Relaxed structures from a DFT study of C substituting for Si at the coincidence interface of B20 CoSi(001) with Ti-terminated TiN(111)

They can include metastable forms and reference structures, such as a clean host or a free molecule. Learned potentials proposed many of the starting structures, and made any amorphous part.

A slab (CCo72N45Si71Ti60, net moment 9.3 μB), relaxed in r2SCAN with the first 54 atoms held:
249
Lattice="8.7644 0 0 -4.3822 13.1466 0 0 0 34.04" pbc="T T F"
N 2.917 3.534 12.516
N 0.014 3.611 12.501
N -1.472 6.168 12.519
N 1.44 6.208 12.533
N 4.38 0.949 12.618
N 1.45 0.997 12.553
N 7.294 0.954 12.572
N 5.823 3.569 12.569
N 4.365 6.162 12.551
N -0.006 8.824 12.609
N 2.901 8.774 12.597
N 5.819 8.817 12.614
N -1.475 11.44 12.634
N 4.403 11.509 12.608
N 1.457 11.472 12.668
Ti 7.329 2.768 13.596
Ti 2.895 5.268 13.582
Ti 2.973 10.552 13.641
Ti 0.004 0.122 13.714
Ti 2.877 0.099 13.688
Ti -0.015 5.352 13.735
Ti -1.472 7.897 13.672
Ti 5.854 0.094 13.85
Ti 4.371 2.693 13.777
Ti 1.453 2.789 13.754
Ti 5.835 5.296 13.75
Ti 1.444 7.903 13.841
Ti 4.337 7.865 13.765
Ti -2.953 10.542 13.784
Ti -0.01 10.596 13.877
Si 2.731 1.835 15.731
Co -0.924 4.048 15.664
Co 3.558 4.154 15.66
Si 2.69 6.474 15.738
Si 6.923 1.785 15.807
Si -1.687 6.347 15.753
Co -0.784 8.612 15.798
Co 3.519 8.699 15.791
Co -0.718 12.825 15.825
Co 3.406 12.785 15.813
Si -1.666 10.73 15.935
Si 2.469 10.727 15.968
Si 1.313 4.169 16.13
Si -3.056 12.839 16.119
Si 5.69 4.057 16.34
Si 5.723 8.518 16.328
Co 0.435 1.923 16.429
Co 0.453 6.366 16.543
Co 4.849 6.366 16.525
Si 1.326 8.508 16.544
Co 4.838 10.729 16.612
Si 1.307 12.811 16.645
Co 4.795 1.92 16.656
Co 0.402 10.696 16.824
Ti -0.01 0.081 6.525
Ti 2.912 0.08 6.526
Ti 5.834 0.082 6.527
Ti 1.451 2.716 6.505
Ti 4.373 2.715 6.508
Ti 7.296 2.717 6.51
Ti -0.01 5.357 6.502
Ti 2.911 5.357 6.504
Ti 5.835 5.36 6.505
Ti -1.471 7.991 6.52
Ti 1.449 7.992 6.52
Ti 4.374 7.991 6.52
Ti -2.931 10.608 6.531
Ti -0.01 10.608 6.534
Ti 2.912 10.61 6.535
N -0.01 1.831 7.634
N 2.915 1.831 7.635
N 5.833 1.831 7.638
N -1.473 4.468 7.623
N 1.453 4.468 7.624
N 4.373 4.469 7.624
N -0.011 7.105 7.639
N 2.912 7.104 7.637
N 5.833 7.106 7.642
N -1.47 9.73 7.661
N 1.451 9.73 7.662
N 4.371 9.729 7.66
N 2.91 12.35 7.658
N -2.928 12.35 7.658
N -0.009 12.35 7.66
Ti -0.013 3.582 8.833
Ti 2.917 3.58 8.838
Ti 5.832 3.575 8.835
Ti -1.471 6.214 8.844
Ti 1.453 6.214 8.834
Ti 4.37 6.211 8.841
Ti 4.373 0.946 8.862
Ti 7.293 0.949 8.858
Ti 1.454 0.953 8.853
Ti -2.93 8.847 8.875
Ti -0.011 8.845 8.874
Ti 2.909 8.843 8.872
Ti -1.464 11.472 8.884
Ti 1.45 11.469 8.883
Ti 4.373 11.471 8.874
N -0.009 0.074 10.124
N 2.921 0.064 10.126
N 5.829 0.068 10.136
N 1.457 2.704 10.092
N 4.378 2.697 10.097
N 7.291 2.704 10.094
N -0.01 5.345 10.091
N 2.914 5.334 10.084
N 5.83 5.337 10.091
N -1.475 7.966 10.121
N 1.448 7.971 10.124
N 4.372 7.966 10.118
N -2.929 10.59 10.139
N 2.908 10.589 10.14
N -0.009 10.589 10.151
Ti 0.006 1.829 11.339
Ti 1.438 4.448 11.306
Ti 4.392 4.443 11.346
Ti -1.482 4.471 11.341
Ti 2.917 1.825 11.356
Ti 5.827 1.812 11.358
Ti -0.004 7.092 11.362
Ti 2.906 7.094 11.361
Ti 5.819 7.078 11.368
Ti -1.464 9.723 11.417
Ti 1.437 9.722 11.421
Ti 4.372 9.714 11.395
Ti -2.937 12.325 11.366
Ti 0.008 12.326 11.438
Ti 2.908 12.355 11.401
Co 2.559 0.958 17.848
Co -1.782 5.375 17.844
Co 2.592 5.376 17.804
Co 7.019 0.998 17.943
Si -0.875 3.224 17.878
Si 3.454 3.244 17.883
Si -0.892 7.611 17.942
Si 3.506 7.628 17.928
Co -1.811 9.732 17.967
Co 2.615 9.761 18.011
Si -0.924 12.005 18.041
Si 3.509 11.985 18.012
Si 0.464 1.038 18.704
Si 0.473 5.405 18.676
Si 4.841 5.406 18.676
Si 4.834 1.047 18.779
Co 1.344 3.16 18.759
Co 5.739 3.176 18.785
Co 1.357 7.541 18.813
Co 5.728 7.535 18.802
Si 4.842 9.792 18.775
Si 0.468 9.78 18.859
Co -3.041 11.929 18.86
Co 1.354 11.946 18.902
Co -0.844 4.102 20.043
Co 3.518 4.099 20.037
Si 2.641 1.866 20.125
Si 7.047 1.877 20.136
Si -1.724 6.222 20.118
Si 2.66 6.223 20.113
Co -0.863 8.452 20.11
Co 3.535 8.459 20.108
Co -0.872 12.882 20.126
Co 3.542 12.879 20.123
Si -1.734 10.611 20.19
Si 2.667 10.62 20.198
Si 1.288 4.05 20.922
Si 5.666 4.053 20.923
Co 0.42 1.918 21.002
Co 4.789 1.917 21.005
Co 0.417 6.277 20.99
Co 4.793 6.272 20.984
Si 1.293 8.41 20.976
Si 5.673 8.411 20.968
Co 4.801 10.661 21.039
Si -3.102 12.818 20.984
Si 1.277 12.821 20.992
Co 0.41 10.666 21.053
Co 2.602 0.995 22.295
Co 6.973 1.004 22.279
Si -0.905 3.237 22.317
Si 3.468 3.23 22.321
Co -1.779 5.362 22.268
Co 2.602 5.36 22.271
Si -0.9 7.598 22.345
Si 3.481 7.593 22.338
Co -1.778 9.739 22.315
Co 2.598 9.739 22.317
Si 3.475 11.99 22.346
Si -0.913 11.991 22.367
Si 0.467 1.043 23.144
Si 0.465 5.414 23.133
Si 4.845 5.409 23.131
Si 4.831 1.038 23.155
Co 1.334 3.179 23.198
Co 5.708 3.177 23.188
Co 5.717 7.547 23.204
Co 1.335 7.556 23.214
Si 0.47 9.799 23.185
Si 4.852 9.794 23.174
Co -3.048 11.944 23.219
Co 1.334 11.947 23.215
Co 3.523 12.895 24.439
Si 7.029 1.879 24.535
Co -0.846 4.107 24.47
Co 3.533 4.094 24.475
Si -1.732 6.242 24.541
Si 2.648 6.236 24.543
Co -0.846 8.487 24.504
Co 3.541 8.468 24.479
Co -0.858 12.866 24.517
Si 2.632 1.854 24.567
Si -1.739 10.625 24.584
Si 2.664 10.647 24.603
Si 5.661 4.04 25.348
Si 1.288 12.822 25.339
Co 0.392 1.896 25.381
Co 4.78 1.887 25.385
Si 1.273 4.046 25.353
Co 0.397 6.273 25.369
Co 4.782 6.254 25.361
Si 1.28 8.42 25.372
Si 5.684 8.414 25.357
Co 4.793 10.611 25.375
Co 0.423 10.677 25.412
Si -3.16 12.779 25.378
Co -1.749 5.335 26.637
Co 2.631 5.325 26.646
Co 2.582 0.901 26.684
Co 7.002 0.968 26.681
Co 2.635 9.648 26.652
Co -1.747 9.768 26.718
Si -0.872 3.227 26.907
Si 3.505 3.186 26.933
Si 3.503 7.514 26.92
Si -0.868 7.584 26.919
Si -0.869 11.944 26.952
Co 1.674 11.976 27.427
C 3.531 12.723 27.447
Si 4.833 0.966 27.529
Co 5.692 3.134 27.48
Co 1.319 3.164 27.498
Si 4.873 5.326 27.524
Si 0.482 5.355 27.534
Co 1.304 7.513 27.506
Co 5.715 7.474 27.47
Si 4.819 9.572 27.47
Co -3.588 11.89 27.489
Si 0.453 1.077 27.577
Si 0.533 9.782 27.564
